Relaxed surfaces of CaBiO3 (P21/c)

Miller indices refer to the conventional cell with roughly a = 5.8 Å, b = 6.0 Å, c = 10.1 Å, beta = 124.6°. A slab's termination, or an adsorbate's site, needn't be the most stable one. Unless it was free, the lattice is the bulk crystal's, which may come from another functional.

A (10-1) slab (8 Bi, 8 Ca and 24 O atoms), relaxed in r2SCAN with the first 18 atoms held:
40
Lattice="6.014 0 0 0 8.3175 0 0 0 25.9349" pbc="T T F"
O 4.759 7.706 10.524
O 3.423 2 10.773
Ca 0.34 6.241 11.437
Bi 3.007 0.049 11.532
Bi 3.007 4.208 11.532
Ca 5.674 2.175 11.626
O 2.591 6.416 12.29
O 1.255 0.71 12.54
O 1.087 3.71 12.682
O 4.093 0.564 13.253
O 4.262 3.564 13.395
O 5.598 6.175 13.645
Ca 2.667 2.098 14.309
Bi 0 0.066 14.403
Bi 0 4.224 14.403
Ca 3.347 6.35 14.498
O 0.416 2.274 15.162
O 1.752 4.885 15.411
O 3.668 0.184 7.86
O 3.818 3.836 8.106
O 5.343 6.141 8.079
Ca 2.991 6.354 8.514
Bi 5.595 8.269 8.563
Ca 2.616 1.983 8.659
Bi 5.675 4.211 8.817
O 0.294 2.234 9.149
O 1.527 4.842 9.507
O 1.784 7.814 9.949
O 5.078 4.472 10.758
O 2.071 8.119 15.177
O 4.791 4.777 15.986
O 4.534 7.749 16.428
O 3.301 2.04 16.786
Bi 2.668 0.063 17.118
Ca 5.623 2.29 17.276
Bi 2.588 4.323 17.371
Ca 5.998 6.237 17.421
O 0.811 0.438 17.829
O 2.336 6.45 17.856
O 0.661 4.09 18.075

A (10-1) slab (8 Bi, 8 Ca and 24 O atoms), relaxed in r2SCAN with the first 27 atoms held:
40
Lattice="6.014 0 0 0 8.3175 0 0 0 25.9349" pbc="T T F"
O 3.668 0.184 6.61
O 5.343 6.141 6.829
O 3.818 3.836 6.856
Ca 2.991 6.354 7.264
Bi 5.595 8.269 7.313
Ca 2.616 1.983 7.409
Bi 5.675 4.211 7.567
O 0.294 2.234 7.899
O 1.527 4.842 8.257
O 1.784 7.814 8.699
O 4.759 7.706 9.274
O 3.423 2 9.523
O 5.078 4.472 9.508
Ca 0.34 6.241 10.187
Bi 3.007 0.049 10.282
Bi 3.007 4.208 10.282
Ca 5.674 2.175 10.376
O 2.591 6.416 11.04
O 1.255 0.71 11.29
O 1.087 3.71 11.432
O 4.093 0.564 12.003
O 4.262 3.564 12.145
O 5.598 6.175 12.395
Ca 2.667 2.098 13.059
Bi 0 0.066 13.153
Bi 0 4.224 13.153
Ca 3.347 6.35 13.248
O 0.362 2.243 13.857
O 2.071 8.106 13.937
O 1.917 4.673 14.129
O 4.863 4.797 14.764
O 4.548 7.758 15.222
O 3.302 2.033 15.535
Bi 2.671 0.057 15.876
Ca 5.633 2.283 16.007
Bi 2.617 4.286 16.141
Ca 5.991 6.239 16.252
O 0.831 0.451 16.616
O 2.308 6.434 16.56
O 0.684 4.068 16.829

A (10-1) slab with OH added as an adsorbate (8 Bi, 8 Ca, 1 H and 25 O atoms, net moment 0.7 μB), relaxed in r2SCAN with the first 27 atoms held:
42
Lattice="6.014 0 0 0 8.3175 0 0 0 25.9349" pbc="T T F"
O 3.668 0.184 6.61
O 5.343 6.141 6.829
O 3.818 3.836 6.856
Ca 2.991 6.354 7.264
Bi 5.595 8.269 7.313
Ca 2.616 1.983 7.409
Bi 5.675 4.211 7.567
O 0.294 2.234 7.899
O 1.527 4.842 8.257
O 1.784 7.814 8.699
O 4.759 7.706 9.274
O 3.423 2 9.523
O 5.078 4.472 9.508
Ca 0.34 6.241 10.187
Bi 3.007 0.049 10.282
Bi 3.007 4.208 10.282
Ca 5.674 2.175 10.376
O 2.591 6.416 11.04
O 1.255 0.71 11.29
O 1.087 3.71 11.432
O 4.093 0.564 12.003
O 4.262 3.564 12.145
O 5.598 6.175 12.395
Ca 2.667 2.098 13.059
Bi 0 0.066 13.153
Bi 0 4.224 13.153
Ca 3.347 6.35 13.248
O 0.295 2.169 13.854
O 1.955 8.017 13.999
O 1.904 4.644 14.082
O 4.77 4.819 14.662
O 4.668 7.932 14.781
O 3.155 2.056 15.331
Bi 2.753 0.083 15.97
Ca 5.579 2.043 16.136
Bi 2.561 4.206 16.094
Ca 5.584 6.277 16.227
O 3.181 6.42 16.489
O 0.857 0.148 16.664
O 0.595 4.106 16.703
O 4.032 0.881 17.55
H 4.138 0.283 18.297

A (10-1) slab with OH added as an adsorbate (8 Bi, 8 Ca, 1 H and 25 O atoms, net moment 1 μB), relaxed in r2SCAN with the first 27 atoms held:
42
Lattice="6.014 0 0 0 8.3175 0 0 0 25.9349" pbc="T T F"
O 3.668 0.184 6.61
O 5.343 6.141 6.829
O 3.818 3.836 6.856
Ca 2.991 6.354 7.264
Bi 5.595 8.269 7.313
Ca 2.616 1.983 7.409
Bi 5.675 4.211 7.567
O 0.294 2.234 7.899
O 1.527 4.842 8.257
O 1.784 7.814 8.699
O 4.759 7.706 9.274
O 3.423 2 9.523
O 5.078 4.472 9.508
Ca 0.34 6.241 10.187
Bi 3.007 0.049 10.282
Bi 3.007 4.208 10.282
Ca 5.674 2.175 10.376
O 2.591 6.416 11.04
O 1.255 0.71 11.29
O 1.087 3.71 11.432
O 4.093 0.564 12.003
O 4.262 3.564 12.145
O 5.598 6.175 12.395
Ca 2.667 2.098 13.059
Bi 0 0.066 13.153
Bi 0 4.224 13.153
Ca 3.347 6.35 13.248
O 0.307 2.233 13.879
O 1.928 4.637 13.922
O 2.02 8.169 14.053
O 4.748 4.844 14.79
O 4.804 7.752 14.752
O 3.368 2.299 15.294
Bi 2.838 4.225 15.846
Bi 2.674 0.085 16.077
Ca 5.67 2.205 16.153
Ca 0.045 6.232 16.238
O 2.482 6.23 16.235
O 0.699 0.219 16.705
O 1.04 3.905 16.683
O 4.315 4.048 17.427
H 3.86 4.058 18.276

A (10-1) slab with OH added as an adsorbate (8 Bi, 8 Ca, 1 H and 25 O atoms, net moment 0.7 μB), relaxed in r2SCAN with the first 27 atoms held:
42
Lattice="6.014 0 0 0 8.3175 0 0 0 25.9349" pbc="T T F"
O 3.668 0.184 6.61
O 5.343 6.141 6.829
O 3.818 3.836 6.856
Ca 2.991 6.354 7.264
Bi 5.595 8.269 7.313
Ca 2.616 1.983 7.409
Bi 5.675 4.211 7.567
O 0.294 2.234 7.899
O 1.527 4.842 8.257
O 1.784 7.814 8.699
O 4.759 7.706 9.274
O 3.423 2 9.523
O 5.078 4.472 9.508
Ca 0.34 6.241 10.187
Bi 3.007 0.049 10.282
Bi 3.007 4.208 10.282
Ca 5.674 2.175 10.376
O 2.591 6.416 11.04
O 1.255 0.71 11.29
O 1.087 3.71 11.432
O 4.093 0.564 12.003
O 4.262 3.564 12.145
O 5.598 6.175 12.395
Ca 2.667 2.098 13.059
Bi 0 0.066 13.153
Bi 0 4.224 13.153
Ca 3.347 6.35 13.248
O 0.286 2.149 13.854
O 1.986 8.087 13.916
O 1.968 4.494 14.008
O 4.872 4.861 14.729
O 4.684 7.792 14.814
O 3.337 2.017 15.334
Bi 2.814 0.074 15.876
Ca 5.637 2.105 16.141
Bi 2.615 4.218 16.057
O 2.399 6.381 16.211
Ca 6.007 6.394 16.262
O 0.994 0.395 16.671
O 0.673 4.057 16.734
O 4.296 0.192 17.457
H 3.857 0.167 18.316

A (10-1) slab (8 Bi, 8 Ca and 24 O atoms), relaxed in r2SCAN with the first 27 atoms held:
40
Lattice="6.014 0 0 0 8.3175 0 0 0 25.9349" pbc="T T F"
O 3.668 0.184 6.61
O 5.343 6.141 6.829
O 3.818 3.836 6.856
Ca 2.991 6.354 7.264
Bi 5.595 8.269 7.313
Ca 2.616 1.983 7.409
Bi 5.675 4.211 7.567
O 0.294 2.234 7.899
O 1.527 4.842 8.257
O 1.784 7.814 8.699
O 4.759 7.706 9.274
O 3.423 2 9.523
O 5.078 4.472 9.508
Ca 0.34 6.241 10.187
Bi 3.007 0.049 10.282
Bi 3.007 4.208 10.282
Ca 5.674 2.175 10.376
O 2.591 6.416 11.04
O 1.255 0.71 11.29
O 1.087 3.71 11.432
O 4.093 0.564 12.003
O 4.262 3.564 12.145
O 5.598 6.175 12.395
Ca 2.667 2.098 13.059
Bi 0 0.066 13.153
Bi 0 4.224 13.153
Ca 3.347 6.35 13.248
O 0.378 2.258 13.897
O 2.072 8.083 14.027
O 1.883 4.729 14.145
O 4.765 4.855 14.676
O 4.687 8.083 15.072
O 3.233 2.078 15.709
Bi 2.735 0.028 15.949
Ca 5.65 2.096 16.034
Bi 2.532 4.275 16.153
Ca 5.544 6.237 16.297
O 0.86 0.188 16.715
O 3.154 6.426 16.689
O 0.564 4.117 16.77

A (10-1) slab with OH added as an adsorbate (8 Bi, 8 Ca, 1 H and 25 O atoms), relaxed in HSE06+D4 with the first 27 atoms held:
42
Lattice="6.014 0 0 0 8.3175 0 0 0 25.9349" pbc="T T F"
O 3.668 0.184 6.61
O 5.343 6.141 6.829
O 3.818 3.836 6.856
Ca 2.991 6.354 7.264
Bi 5.595 8.269 7.313
Ca 2.616 1.983 7.409
Bi 5.675 4.211 7.567
O 0.294 2.234 7.899
O 1.527 4.842 8.257
O 1.784 7.814 8.699
O 4.759 7.706 9.274
O 3.423 2 9.523
O 5.078 4.472 9.508
Ca 0.34 6.241 10.187
Bi 3.007 0.049 10.282
Bi 3.007 4.208 10.282
Ca 5.674 2.175 10.376
O 2.591 6.416 11.04
O 1.255 0.71 11.29
O 1.087 3.71 11.432
O 4.093 0.564 12.003
O 4.262 3.564 12.145
O 5.598 6.175 12.395
Ca 2.667 2.098 13.059
Bi 0 0.066 13.153
Bi 0 4.224 13.153
Ca 3.347 6.35 13.248
O 0.287 2.169 13.836
O 1.928 7.997 13.991
O 1.881 4.647 14.067
O 4.785 4.818 14.639
O 4.666 7.942 14.745
O 3.139 2.032 15.314
Bi 2.741 0.081 15.93
Ca 5.577 2.038 16.114
Bi 2.531 4.209 16.063
Ca 5.556 6.272 16.205
O 3.15 6.434 16.427
O 0.874 0.169 16.635
O 0.582 4.104 16.682
O 4.022 0.841 17.501
H 4.11 0.264 18.26
